Relaxed structures from a DFT study of Y on S's site in free-standing monolayer 2H-MoS2

They can include metastable forms and reference structures, such as a clean host or a free molecule. Learned potentials proposed many of the starting structures, and made any amorphous part.

A slab (Mo36S71Y, charge +2, net moment 1 μB), relaxed in r2SCAN+rVV10:
108
Lattice="19.0338 0 0 -9.5169 16.4837 0 0 0 19" pbc="T T F"
S 0.001 1.836 7.455
S 3.227 1.828 7.554
S 15.814 1.834 7.559
S -1.604 4.606 7.593
S 1.605 4.624 7.575
S -7.94 15.545 7.58
S 7.938 15.542 7.571
S 4.742 15.556 7.642
S 6.355 1.843 7.675
S 9.517 1.84 7.691
S 12.68 1.844 7.673
S 4.778 4.589 7.669
S 7.94 4.585 7.695
S 11.102 4.586 7.698
S 14.265 4.59 7.68
S -3.188 7.318 7.687
S -0.003 7.333 7.661
S 3.191 7.328 7.673
S 6.357 7.329 7.693
S 9.521 7.329 7.704
S 12.684 7.328 7.703
S -4.768 10.068 7.698
S -1.594 10.067 7.684
S 1.588 10.069 7.678
S 4.769 10.072 7.687
S 7.938 10.07 7.693
S 11.103 10.069 7.699
S -6.355 12.814 7.678
S -3.177 12.812 7.681
S -0.004 12.816 7.68
S 3.171 12.812 7.672
S 6.354 12.813 7.667
S 9.52 12.809 7.672
S -4.748 15.556 7.652
S -1.585 15.569 7.677
S 1.579 15.569 7.673
Mo 1.582 2.713 9.011
Mo 17.463 2.69 9.031
Mo 15.89 0.019 9.144
Mo -0.01 0.072 9.052
Mo 3.137 0.024 9.151
Mo 6.335 0.007 9.223
Mo 9.516 0.002 9.237
Mo 12.695 0.005 9.217
Mo 4.736 2.748 9.211
Mo 11.108 2.75 9.248
Mo 14.298 2.744 9.213
Mo 7.927 2.751 9.248
Mo 0.002 5.462 9.166
Mo 3.178 5.48 9.21
Mo 6.349 5.495 9.247
Mo 15.866 5.471 9.227
Mo -1.589 8.225 9.234
Mo 1.59 8.227 9.226
Mo 4.764 8.24 9.245
Mo -3.177 10.985 9.245
Mo -0.001 10.981 9.236
Mo 3.176 10.986 9.236
Mo 6.353 10.997 9.243
Mo 9.518 10.995 9.249
Mo -4.77 13.74 9.226
Mo -1.592 13.737 9.235
Mo 1.589 13.736 9.23
Mo 4.767 13.738 9.216
Mo -7.947 13.764 9.215
Mo 7.944 13.761 9.208
Mo 9.519 5.497 9.26
Mo 12.69 5.493 9.256
Mo 7.935 8.245 9.257
Mo 11.103 8.244 9.263
Mo 14.274 8.235 9.258
Mo 12.682 10.996 9.253
S 3.037 1.825 10.717
S 15.985 1.811 10.715
S -1.525 4.453 10.737
S 1.548 4.481 10.722
S -4.805 15.594 10.749
S 4.8 15.588 10.741
S -8 15.695 10.704
S 7.984 15.683 10.698
S 6.314 1.832 10.783
S 9.517 1.828 10.801
S 12.719 1.826 10.782
S 4.749 4.567 10.778
S 7.928 4.577 10.811
S 11.107 4.574 10.814
S 14.289 4.559 10.788
S -3.162 7.299 10.794
S 0.003 7.278 10.76
S 3.169 7.305 10.782
S 6.344 7.326 10.809
S 9.517 7.329 10.819
S 12.691 7.323 10.818
S -4.761 10.077 10.808
S -1.584 10.06 10.794
S 1.587 10.06 10.788
S 4.761 10.079 10.797
S 7.931 10.085 10.809
S 11.1 10.084 10.814
S -3.183 12.829 10.791
S 0.001 12.82 10.787
S 3.182 12.827 10.782
S -6.364 12.853 10.788
S 6.36 12.851 10.778
S 9.513 12.851 10.78
S -1.599 15.572 10.787
S 1.598 15.57 10.784
Y 0.078 2.339 11.545

A slab (Mo36S71Y, charge +2, net moment 1 μB), relaxed in r2SCAN+rVV10:
108
Lattice="19.0338 0 0 -9.5169 16.4837 0 0 0 19" pbc="T T F"
S 0.005 1.835 7.453
S 3.233 1.824 7.552
S 15.819 1.837 7.561
S -1.602 4.595 7.602
S 1.607 4.633 7.565
S -7.939 15.546 7.586
S 7.939 15.539 7.568
S 4.74 15.555 7.638
S 6.357 1.842 7.676
S 9.52 1.839 7.692
S 12.682 1.844 7.673
S 4.785 4.588 7.663
S 7.947 4.584 7.694
S 11.108 4.586 7.701
S 14.272 4.591 7.688
S -3.185 7.312 7.697
S -0.005 7.333 7.662
S 3.194 7.332 7.667
S 6.363 7.331 7.69
S 9.528 7.329 7.706
S 12.69 7.326 7.71
S -4.766 10.065 7.707
S -1.596 10.065 7.689
S 1.587 10.069 7.677
S 4.771 10.073 7.683
S 7.943 10.071 7.693
S 11.108 10.069 7.704
S -6.355 12.814 7.687
S -3.179 12.811 7.688
S -0.006 12.815 7.681
S 3.169 12.811 7.669
S 6.355 12.811 7.664
S 9.525 12.809 7.675
S -4.75 15.555 7.659
S -1.587 15.568 7.68
S 1.577 15.569 7.672
Mo 1.588 2.727 8.999
Mo 17.473 2.677 9.04
Mo 15.889 0.016 9.141
Mo -0.021 0.073 9.053
Mo 3.136 0.025 9.156
Mo 6.334 0.008 9.226
Mo 9.516 0.001 9.238
Mo 12.695 0.003 9.215
Mo 11.111 2.749 9.249
Mo 14.3 2.741 9.215
Mo 4.739 2.751 9.209
Mo 7.93 2.751 9.248
Mo 0.005 5.46 9.165
Mo 3.185 5.484 9.202
Mo 6.353 5.496 9.244
Mo 15.874 5.464 9.238
Mo -1.586 8.224 9.24
Mo 1.592 8.226 9.224
Mo 4.767 8.241 9.24
Mo 0 10.98 9.238
Mo 3.177 10.985 9.233
Mo 6.355 10.996 9.24
Mo -4.771 13.741 9.234
Mo -1.592 13.736 9.238
Mo 1.588 13.735 9.229
Mo 4.767 13.737 9.212
Mo -7.948 13.765 9.222
Mo 7.943 13.759 9.206
Mo 9.524 5.497 9.261
Mo 12.695 5.491 9.262
Mo 7.938 8.245 9.256
Mo 11.107 8.243 9.268
Mo 14.278 8.232 9.267
Mo -6.35 10.996 9.261
Mo -3.176 10.985 9.253
Mo 9.52 10.995 9.252
S 3.033 1.833 10.716
S 15.98 1.803 10.714
S -1.507 4.433 10.744
S 1.559 4.491 10.713
S 4.799 15.585 10.738
S -8.009 15.703 10.71
S 7.977 15.678 10.697
S 6.316 1.835 10.783
S 9.519 1.827 10.801
S 12.72 1.823 10.783
S 4.753 4.571 10.773
S 7.931 4.577 10.81
S 11.109 4.571 10.817
S 14.293 4.553 10.794
S -3.156 7.295 10.803
S 0.008 7.276 10.761
S 3.174 7.306 10.776
S 6.346 7.327 10.805
S 9.518 7.328 10.821
S 12.694 7.321 10.826
S -4.758 10.076 10.816
S -1.581 10.059 10.799
S 1.591 10.058 10.786
S 4.763 10.078 10.793
S 7.931 10.084 10.808
S 11.101 10.084 10.82
S -3.181 12.829 10.797
S 0.003 12.819 10.789
S 3.183 12.826 10.78
S 6.359 12.85 10.775
S -6.365 12.854 10.795
S 9.511 12.851 10.783
S -4.806 15.596 10.754
S -1.598 15.573 10.79
S 1.599 15.568 10.783
Y 0.172 2.313 11.547

A slab (Mo36S71Y, charge +2, net moment 3 μB), relaxed in r2SCAN+rVV10:
108
Lattice="19.0338 0 0 -9.5169 16.4837 0 0 0 19" pbc="T T F"
S 0.001 1.834 7.504
S 3.225 1.826 7.626
S 15.812 1.826 7.627
S -1.602 4.63 7.626
S 1.605 4.63 7.626
S -7.896 15.532 7.627
S 7.899 15.532 7.627
S 6.355 1.847 7.75
S 12.682 1.847 7.75
S 4.773 4.59 7.743
S 14.264 4.589 7.743
S -3.186 7.331 7.75
S 3.189 7.331 7.749
S 0.001 7.358 7.718
S -6.349 12.81 7.75
S 6.352 12.81 7.75
S 9.518 12.809 7.743
S -4.732 15.557 7.718
S 4.735 15.557 7.718
S 9.518 1.844 7.772
S 7.936 4.587 7.777
S 11.101 4.587 7.777
S 6.353 7.33 7.777
S 9.518 7.329 7.786
S 12.684 7.33 7.777
S -4.765 10.072 7.772
S -1.59 10.081 7.755
S 1.593 10.081 7.755
S 4.768 10.072 7.771
S 7.935 10.071 7.777
S 11.102 10.071 7.777
S -3.17 12.817 7.756
S 0.002 12.824 7.76
S 3.173 12.817 7.756
S -1.578 15.574 7.756
S 1.581 15.574 7.756
Mo 0.002 0.038 9.072
Mo -1.555 2.733 9.071
Mo 1.558 2.733 9.07
Mo 3.155 0.014 9.21
Mo 15.882 0.014 9.21
Mo 0.001 5.475 9.21
Mo 6.339 0.009 9.295
Mo 9.518 0.006 9.317
Mo 12.698 0.009 9.295
Mo 4.734 2.75 9.277
Mo 7.926 2.753 9.325
Mo 11.111 2.753 9.325
Mo 14.303 2.75 9.277
Mo -3.157 5.475 9.277
Mo 3.16 5.475 9.276
Mo 6.341 5.495 9.325
Mo 9.518 5.498 9.339
Mo 12.696 5.495 9.325
Mo -4.756 8.239 9.325
Mo -1.586 8.236 9.295
Mo 1.589 8.236 9.294
Mo 4.759 8.239 9.325
Mo 7.932 8.245 9.338
Mo 11.105 8.245 9.339
Mo -6.348 10.997 9.325
Mo -3.173 10.991 9.317
Mo 0.002 10.989 9.311
Mo 3.176 10.991 9.317
Mo 6.351 10.997 9.325
Mo 9.518 10.999 9.325
Mo -4.766 13.743 9.295
Mo -1.588 13.742 9.311
Mo 1.591 13.742 9.311
Mo 4.769 13.743 9.295
Mo -7.942 13.763 9.277
Mo 7.945 13.763 9.277
S 3.025 1.828 10.765
S 16.011 1.828 10.766
S -1.504 4.457 10.766
S 1.507 4.457 10.765
S 4.729 4.564 10.846
S 14.308 4.564 10.847
S 0.002 7.279 10.815
S 9.518 12.86 10.847
S -4.8 15.596 10.815
S 4.803 15.596 10.815
S -7.997 15.703 10.766
S 8 15.703 10.766
S 6.307 1.835 10.852
S 9.518 1.833 10.876
S 12.73 1.835 10.852
S 7.923 4.577 10.885
S 11.114 4.577 10.885
S -3.151 7.295 10.851
S 3.154 7.295 10.851
S 6.337 7.323 10.885
S 9.518 7.329 10.894
S 12.7 7.323 10.885
S -4.755 10.078 10.876
S -1.583 10.062 10.861
S 1.586 10.062 10.861
S 4.758 10.078 10.875
S 7.933 10.087 10.885
S 11.104 10.087 10.885
S -3.182 12.833 10.861
S 0.002 12.824 10.862
S 3.185 12.833 10.861
S -6.363 12.858 10.852
S 6.366 12.858 10.852
S -1.598 15.577 10.861
S 1.601 15.577 10.861
Y 0.002 1.84 11.496

A slab (Mo36S71Y, net moment 1 μB), relaxed in r2SCAN+rVV10:
108
Lattice="19.0338 0 0 -9.5169 16.4837 0 0 0 19" pbc="T T F"
S 0.004 1.833 7.567
S 3.254 1.798 7.656
S 15.803 1.813 7.665
S -1.593 4.613 7.69
S 1.598 4.665 7.656
S -7.903 15.544 7.691
S 4.715 15.542 7.746
S 7.885 15.525 7.664
S 6.367 1.837 7.783
S 9.521 1.835 7.808
S 12.675 1.837 7.784
S 4.782 4.592 7.768
S 7.946 4.585 7.812
S 11.108 4.584 7.819
S 14.273 4.587 7.791
S -3.182 7.322 7.806
S 3.189 7.342 7.783
S 6.358 7.335 7.812
S 9.526 7.331 7.829
S 12.691 7.329 7.829
S -0.005 7.357 7.766
S -4.764 10.069 7.829
S -1.596 10.076 7.81
S 1.584 10.079 7.799
S 4.764 10.074 7.808
S 7.939 10.073 7.819
S 11.107 10.072 7.829
S -6.352 12.813 7.806
S -3.174 12.81 7.81
S -0.009 12.815 7.806
S 3.159 12.808 7.793
S 6.343 12.804 7.785
S 9.523 12.813 7.791
S -4.734 15.547 7.766
S -1.582 15.562 7.799
S 1.569 15.562 7.793
Mo 18.991 0.034 9.134
Mo 17.458 2.692 9.136
Mo 1.612 2.762 9.085
Mo 6.34 16.48 9.245
Mo 3.165 0.016 9.258
Mo 6.341 0.003 9.339
Mo 14.295 2.736 9.314
Mo 4.75 2.752 9.304
Mo -3.151 5.465 9.331
Mo 0.01 5.479 9.258
Mo 3.172 5.484 9.303
Mo 1.587 8.236 9.338
Mo 4.755 13.734 9.33
Mo -7.945 13.768 9.331
Mo 7.932 13.758 9.315
Mo 3.169 16.48 9.33
Mo 9.514 -0.002 9.358
Mo 7.932 2.748 9.361
Mo 11.11 2.745 9.364
Mo 6.347 5.495 9.356
Mo 9.523 5.495 9.379
Mo 12.7 5.489 9.373
Mo -4.752 8.233 9.382
Mo -1.585 8.233 9.351
Mo 4.76 8.241 9.361
Mo 7.935 8.246 9.379
Mo 11.108 8.244 9.389
Mo -6.348 10.998 9.382
Mo -3.174 10.987 9.376
Mo -0.003 10.984 9.363
Mo 3.17 10.986 9.358
Mo 6.347 10.995 9.364
Mo 9.518 11 9.373
Mo -4.765 13.741 9.351
Mo -1.591 13.735 9.363
Mo 1.582 13.733 9.354
S 3.053 1.844 10.801
S 15.981 1.801 10.806
S -1.499 4.434 10.821
S 1.537 4.468 10.799
S -8.012 15.714 10.822
S 7.966 15.685 10.806
S 6.313 1.836 10.889
S 9.519 1.828 10.917
S 12.724 1.822 10.892
S 14.31 4.548 10.894
S 4.737 4.566 10.875
S 7.925 4.575 10.922
S 11.115 4.569 10.929
S -3.148 7.285 10.91
S 0.007 7.276 10.866
S 3.161 7.295 10.889
S 6.339 7.322 10.922
S 9.518 7.326 10.94
S 12.7 7.316 10.939
S -4.757 10.073 10.935
S -1.582 10.059 10.92
S 1.586 10.058 10.91
S 4.757 10.075 10.917
S 7.929 10.087 10.929
S 11.1 10.087 10.939
S -3.183 12.83 10.92
S -0.001 12.82 10.916
S 3.178 12.826 10.904
S -6.367 12.861 10.91
S 6.355 12.854 10.892
S 9.508 12.865 10.894
S -4.798 15.598 10.867
S -1.599 15.574 10.91
S 1.594 15.569 10.904
S 4.785 15.582 10.854
Y 0.194 1.933 11.433

A slab (Mo36S71Y, charge +1, net moment 2 μB), relaxed in r2SCAN+rVV10:
108
Lattice="19.0338 0 0 -9.5169 16.4837 0 0 0 19" pbc="T T F"
S -0.001 1.83 7.513
S 3.228 1.819 7.637
S 15.811 1.823 7.64
S -1.605 4.627 7.641
S 1.603 4.632 7.637
S -7.898 15.527 7.643
S 7.898 15.528 7.64
S -0.001 7.355 7.733
S -4.734 15.552 7.734
S 4.733 15.552 7.731
S 6.354 1.842 7.763
S 9.517 1.839 7.784
S 12.68 1.842 7.762
S 4.772 4.586 7.757
S 7.935 4.583 7.789
S 11.1 4.583 7.789
S 14.263 4.586 7.758
S -3.187 7.328 7.764
S 3.187 7.328 7.763
S 6.351 7.327 7.789
S 9.518 7.326 7.797
S 12.684 7.327 7.79
S -4.766 10.069 7.786
S -1.592 10.078 7.77
S 1.591 10.077 7.769
S 4.765 10.069 7.784
S 7.933 10.068 7.789
S 11.102 10.068 7.79
S -6.351 12.807 7.766
S -3.172 12.813 7.771
S -0.001 12.82 7.773
S 3.171 12.813 7.768
S 6.35 12.808 7.763
S 9.518 12.806 7.759
S -1.58 15.57 7.77
S 1.579 15.569 7.769
Mo 0.001 0.035 9.086
Mo -1.555 2.73 9.087
Mo 1.56 2.731 9.076
Mo 3.152 0.011 9.227
Mo 15.881 0.011 9.225
Mo -0.002 5.471 9.226
Mo 6.337 0.005 9.312
Mo 9.517 0.002 9.332
Mo 12.696 0.004 9.31
Mo 4.733 2.747 9.292
Mo 7.925 2.749 9.339
Mo 11.11 2.748 9.339
Mo 14.301 2.746 9.292
Mo -3.159 5.471 9.294
Mo 3.159 5.471 9.292
Mo 6.34 5.491 9.339
Mo 12.694 5.491 9.339
Mo -1.588 8.233 9.312
Mo 1.587 8.232 9.311
Mo 4.757 8.235 9.339
Mo 14.277 8.235 9.341
Mo -3.175 10.987 9.334
Mo 0 10.985 9.327
Mo 3.174 10.987 9.332
Mo 6.349 10.994 9.339
Mo 9.517 10.995 9.34
Mo 12.685 10.994 9.342
Mo -4.767 13.74 9.313
Mo -1.589 13.738 9.328
Mo 1.589 13.737 9.326
Mo 4.766 13.739 9.31
Mo -7.944 13.759 9.296
Mo 7.944 13.76 9.292
Mo 9.517 5.494 9.351
Mo 7.931 8.242 9.351
Mo 11.103 8.241 9.352
S 3.023 1.826 10.78
S 16.009 1.825 10.779
S -1.507 4.452 10.784
S 1.506 4.45 10.78
S 0 7.275 10.833
S -4.802 15.593 10.835
S 4.802 15.592 10.832
S -8.001 15.702 10.786
S 7.999 15.7 10.779
S 6.307 1.832 10.869
S 9.518 1.829 10.893
S 12.728 1.831 10.869
S 4.729 4.562 10.863
S 7.923 4.574 10.901
S 11.112 4.574 10.901
S 14.305 4.56 10.864
S -3.154 7.292 10.871
S 3.154 7.292 10.869
S 6.337 7.32 10.901
S 9.517 7.325 10.91
S 12.697 7.32 10.902
S -4.757 10.073 10.895
S -1.584 10.059 10.88
S 1.584 10.058 10.879
S 4.757 10.074 10.892
S 7.931 10.083 10.901
S 11.102 10.082 10.903
S -3.183 12.828 10.881
S 0 12.82 10.882
S 3.183 12.829 10.879
S -6.365 12.853 10.872
S 6.364 12.854 10.869
S 9.515 12.855 10.865
S -1.599 15.573 10.88
S 1.599 15.572 10.879
Y 0.054 1.853 11.487

A slab (Mo36S71Y, charge +1), relaxed in r2SCAN+rVV10:
108
Lattice="19.0338 0 0 -9.5169 16.4837 0 0 0 19" pbc="T T F"
S 0.012 1.839 7.513
S 3.26 1.798 7.6
S 15.815 1.836 7.607
S 1.602 4.671 7.6
S 7.912 15.525 7.606
S 6.371 1.838 7.716
S 9.523 1.837 7.736
S 12.676 1.841 7.715
S -1.591 4.569 7.668
S 4.793 4.598 7.696
S 7.956 4.59 7.74
S 14.282 4.591 7.745
S -0.013 7.339 7.72
S 3.192 7.345 7.716
S 6.368 7.341 7.74
S 1.577 10.07 7.734
S 4.767 10.075 7.736
S -0.019 12.809 7.74
S 3.155 12.804 7.718
S 6.347 12.804 7.715
S 9.532 12.82 7.745
S -4.753 15.549 7.719
S 4.716 15.543 7.672
S -7.941 15.567 7.668
S -1.593 15.56 7.734
S 1.564 15.56 7.718
S 11.117 4.591 7.755
S -3.18 7.304 7.768
S 9.537 7.337 7.766
S 12.698 7.33 7.778
S -4.769 10.067 7.785
S -1.604 10.064 7.759
S 7.949 10.078 7.754
S 11.111 10.077 7.778
S -6.366 12.824 7.767
S -3.188 12.808 7.759
Mo 1.63 2.772 9.027
Mo 18.935 0.077 9.106
Mo 17.464 2.622 9.106
Mo 3.153 0.032 9.215
Mo 15.86 -0.002 9.178
Mo 4.762 2.763 9.24
Mo 0.018 5.46 9.216
Mo 3.189 5.488 9.239
Mo 6.336 0.008 9.278
Mo 9.511 -0.001 9.286
Mo 11.111 2.746 9.295
Mo 14.293 2.732 9.259
Mo 7.938 2.752 9.29
Mo -3.145 5.447 9.299
Mo 6.359 5.502 9.285
Mo 9.53 5.499 9.313
Mo 12.703 5.488 9.321
Mo -4.751 8.228 9.339
Mo -1.586 8.222 9.307
Mo 1.589 8.229 9.279
Mo 4.767 8.245 9.29
Mo 7.941 8.25 9.313
Mo 11.112 8.246 9.335
Mo -6.352 11.002 9.338
Mo -3.178 10.985 9.327
Mo -0.006 10.979 9.301
Mo 3.17 10.984 9.286
Mo 6.349 10.996 9.295
Mo 9.519 11.003 9.32
Mo -4.775 13.745 9.306
Mo -1.597 13.735 9.301
Mo 1.579 13.731 9.28
Mo 4.753 13.731 9.256
Mo -7.957 13.783 9.298
Mo 7.927 13.759 9.258
Mo 3.165 16.48 9.256
S 6.325 1.845 10.823
S 9.52 1.828 10.847
S 12.715 1.815 10.826
S 15.95 1.777 10.758
S 3.082 1.86 10.751
S -1.482 4.387 10.787
S 1.568 4.487 10.751
S 14.303 4.538 10.849
S 4.758 4.578 10.809
S 0.013 7.269 10.817
S 3.175 7.302 10.823
S 1.589 10.056 10.845
S 4.758 10.077 10.846
S 0 12.82 10.849
S 3.175 12.825 10.83
S 6.344 12.85 10.826
S 9.497 12.865 10.849
S -4.801 15.606 10.817
S -1.599 15.578 10.845
S 1.592 15.567 10.83
S 4.777 15.578 10.78
S 7.929 15.671 10.758
S -8.044 15.753 10.786
S 7.932 4.578 10.853
S 11.113 4.566 10.867
S -3.146 7.277 10.87
S 6.345 7.326 10.853
S 9.518 7.326 10.879
S 12.698 7.313 10.89
S -4.758 10.073 10.89
S -1.58 10.057 10.867
S 7.925 10.087 10.867
S 11.096 10.087 10.89
S -3.183 12.833 10.867
S -6.373 12.868 10.87
Y 0.391 2.063 11.487

A slab (Mo36S71Y, charge +2, net moment 1 μB), relaxed in HSE06:
108
Lattice="18.902 0 0 -9.451 16.3696 0 0 0 19" pbc="T T F"
S 0.001 1.822 7.459
S 3.206 1.815 7.552
S 15.705 1.823 7.558
S -1.594 4.572 7.592
S 1.594 4.594 7.572
S -7.889 15.439 7.579
S -4.715 15.448 7.647
S 4.707 15.448 7.636
S 7.886 15.436 7.57
S 6.31 1.83 7.669
S 9.451 1.827 7.684
S 12.592 1.831 7.668
S 4.745 4.556 7.664
S 7.886 4.552 7.689
S 11.025 4.553 7.692
S 14.167 4.558 7.677
S -3.166 7.265 7.683
S -0.005 7.282 7.655
S 3.168 7.277 7.666
S 6.313 7.278 7.686
S 9.456 7.277 7.697
S 12.597 7.276 7.697
S -4.735 9.997 7.693
S -1.584 9.997 7.678
S 1.577 9.999 7.671
S 4.735 10.002 7.679
S 7.883 10 7.686
S 11.026 9.999 7.692
S -6.312 12.725 7.673
S -3.155 12.723 7.674
S -0.005 12.726 7.672
S 3.148 12.723 7.664
S 6.31 12.724 7.661
S 9.454 12.72 7.666
S -1.575 15.461 7.67
S 1.567 15.461 7.666
Mo -0.011 0.07 9.048
Mo 1.574 2.698 9.002
Mo 17.341 2.671 9.026
Mo 3.116 0.022 9.141
Mo 15.778 0.017 9.133
Mo 6.291 0.006 9.209
Mo 9.449 0.001 9.223
Mo 12.606 0.004 9.203
Mo 4.704 2.729 9.199
Mo 7.872 2.731 9.233
Mo 11.031 2.73 9.234
Mo 14.198 2.724 9.202
Mo 0.001 5.425 9.155
Mo 3.158 5.443 9.197
Mo 15.755 5.432 9.218
Mo 6.305 5.457 9.233
Mo 9.453 5.458 9.245
Mo 12.602 5.454 9.243
Mo -1.578 8.169 9.221
Mo 1.578 8.17 9.212
Mo 4.731 8.183 9.229
Mo 7.879 8.188 9.242
Mo 11.027 8.187 9.248
Mo 14.175 8.178 9.244
Mo -3.155 10.909 9.231
Mo -0.001 10.905 9.221
Mo 3.153 10.909 9.22
Mo 6.308 10.92 9.227
Mo 9.451 10.919 9.234
Mo 12.594 10.92 9.238
Mo -4.738 13.644 9.213
Mo -1.581 13.641 9.22
Mo 1.577 13.64 9.215
Mo 4.733 13.642 9.201
Mo 7.888 13.664 9.194
Mo 11.009 13.667 9.203
S 3.019 1.811 10.697
S 15.866 1.794 10.697
S -1.514 4.425 10.72
S 1.541 4.455 10.7
S 0.003 7.231 10.739
S -4.77 15.484 10.728
S 4.764 15.478 10.719
S -7.941 15.58 10.687
S 7.922 15.568 10.679
S 6.273 1.818 10.761
S 9.451 1.814 10.778
S 12.628 1.812 10.761
S 4.719 4.537 10.757
S 7.874 4.545 10.788
S 11.029 4.541 10.792
S 14.187 4.526 10.769
S -3.141 7.251 10.774
S 3.148 7.257 10.759
S 6.3 7.276 10.785
S 9.45 7.278 10.796
S 12.603 7.272 10.797
S -4.728 10.008 10.786
S -1.573 9.992 10.772
S 1.576 9.991 10.765
S 4.728 10.009 10.773
S 7.875 10.014 10.786
S 11.023 10.014 10.792
S -3.161 12.739 10.769
S 0 12.731 10.765
S 3.159 12.738 10.759
S -6.319 12.762 10.766
S 6.314 12.761 10.756
S 9.446 12.759 10.76
S -1.588 15.463 10.765
S 1.585 15.461 10.761
Y 0.091 2.335 11.541

A slab (Mo36S71Y, charge +1), relaxed in HSE06:
108
Lattice="18.902 0 0 -9.451 16.3696 0 0 0 19" pbc="T T F"
S 0.009 1.824 7.518
S 3.238 1.784 7.6
S 15.708 1.826 7.608
S 1.589 4.639 7.601
S 7.861 15.42 7.609
S 6.326 1.825 7.711
S 9.457 1.823 7.729
S 12.589 1.828 7.71
S -1.583 4.536 7.669
S 4.76 4.566 7.693
S 7.901 4.558 7.734
S 11.039 4.559 7.748
S 14.183 4.56 7.742
S -0.014 7.286 7.716
S 3.168 7.293 7.711
S 6.323 7.291 7.734
S 1.565 10 7.728
S 4.733 10.006 7.729
S 7.893 10.009 7.748
S -0.02 12.72 7.733
S 3.132 12.715 7.711
S 6.303 12.717 7.71
S 9.465 12.731 7.741
S -4.722 15.442 7.716
S 4.682 15.435 7.666
S -7.889 15.46 7.669
S -1.583 15.453 7.728
S 1.552 15.452 7.711
S -3.158 7.252 7.763
S 9.47 7.286 7.759
S 12.609 7.279 7.772
S -4.737 9.997 7.778
S -1.595 9.994 7.753
S 11.033 10.008 7.772
S -6.324 12.736 7.763
S -3.168 12.719 7.753
Mo 1.618 2.752 9.022
Mo 18.804 0.077 9.104
Mo 17.342 2.604 9.104
Mo 3.13 0.029 9.206
Mo 4.73 2.745 9.229
Mo 14.192 2.714 9.248
Mo 0.015 5.424 9.207
Mo 3.168 5.452 9.229
Mo 4.718 13.636 9.242
Mo 7.872 13.663 9.248
Mo 3.142 16.365 9.242
Mo 6.295 16.367 9.167
Mo 6.291 0.007 9.265
Mo 9.445 -0.001 9.271
Mo 7.883 2.733 9.276
Mo 11.034 2.727 9.28
Mo 12.613 5.45 9.307
Mo 15.776 5.41 9.288
Mo 6.315 5.464 9.271
Mo 9.463 5.461 9.298
Mo -1.576 8.165 9.293
Mo 1.577 8.172 9.265
Mo 4.733 8.188 9.275
Mo 7.886 8.193 9.297
Mo 11.033 8.189 9.32
Mo 14.183 8.171 9.324
Mo -6.309 10.925 9.324
Mo -3.157 10.909 9.312
Mo -0.007 10.903 9.286
Mo 3.147 10.907 9.271
Mo 6.304 10.92 9.28
Mo 9.451 10.927 9.306
Mo -4.742 13.65 9.293
Mo -1.587 13.64 9.286
Mo 1.567 13.636 9.265
Mo 10.998 13.685 9.287
S 3.066 1.847 10.733
S 15.833 1.761 10.742
S 1.559 4.46 10.733
S 7.868 15.56 10.741
S 6.284 1.832 10.802
S 9.454 1.815 10.824
S 12.624 1.801 10.805
S -1.477 4.365 10.77
S 4.727 4.548 10.789
S 7.877 4.547 10.83
S 11.034 4.534 10.845
S 14.2 4.507 10.83
S -3.126 7.229 10.849
S 0.012 7.222 10.797
S 3.153 7.254 10.802
S 6.301 7.276 10.83
S -1.57 9.989 10.845
S 1.577 9.988 10.822
S 4.724 10.008 10.823
S 7.868 10.017 10.844
S -3.161 12.743 10.845
S -0.001 12.731 10.826
S 3.152 12.735 10.807
S -6.328 12.776 10.848
S 6.297 12.76 10.805
S 9.428 12.772 10.83
S -4.765 15.497 10.797
S -1.588 15.469 10.822
S 1.579 15.459 10.807
S 4.74 15.468 10.759
S -7.983 15.635 10.769
S 9.451 7.275 10.855
S 12.608 7.263 10.868
S -4.726 10.003 10.867
S 11.019 10.016 10.867
Y 0.4 2.059 11.482
